Relaxed structures: GaS on Bi2Se3

In the stack, the two sheets are strained by up to about 3% to share a cell.

The stack (Bi6Ga8S8Se9), relaxed in r2SCAN+rVV10:
31
Lattice="7.152 0 0 -3.576 6.1939 0 0 0 29.0448" pbc="T T F"
Se 0 0 7.001
Se 3.576 2.065 6.999
Se 0 4.13 6.999
Bi 2.384 0 8.558
Bi -1.192 2.065 8.558
Bi 2.384 4.13 8.558
Se 4.768 -0.001 10.503
Se 1.191 2.065 10.503
Se -2.383 4.13 10.503
Bi 0 0.001 12.446
Bi 3.575 2.065 12.448
Bi 0.001 4.129 12.446
Se 2.386 0.006 14.006
Se 5.957 2.065 14.011
Se 2.385 4.125 14.009
S 0.315 2.235 17.449
S 3.886 2.234 17.445
S -1.479 5.326 17.456
S 2.098 5.335 17.452
Ga 0.309 0.17 18.528
Ga 3.886 0.17 18.528
Ga -1.478 3.265 18.528
Ga 2.098 3.266 18.527
Ga 0.31 0.17 20.966
Ga 3.885 0.17 20.966
Ga -1.478 3.266 20.966
Ga 2.098 3.267 20.966
S 0.31 2.235 22.043
S 3.886 2.235 22.043
S -1.478 5.331 22.042
S 2.098 5.332 22.043
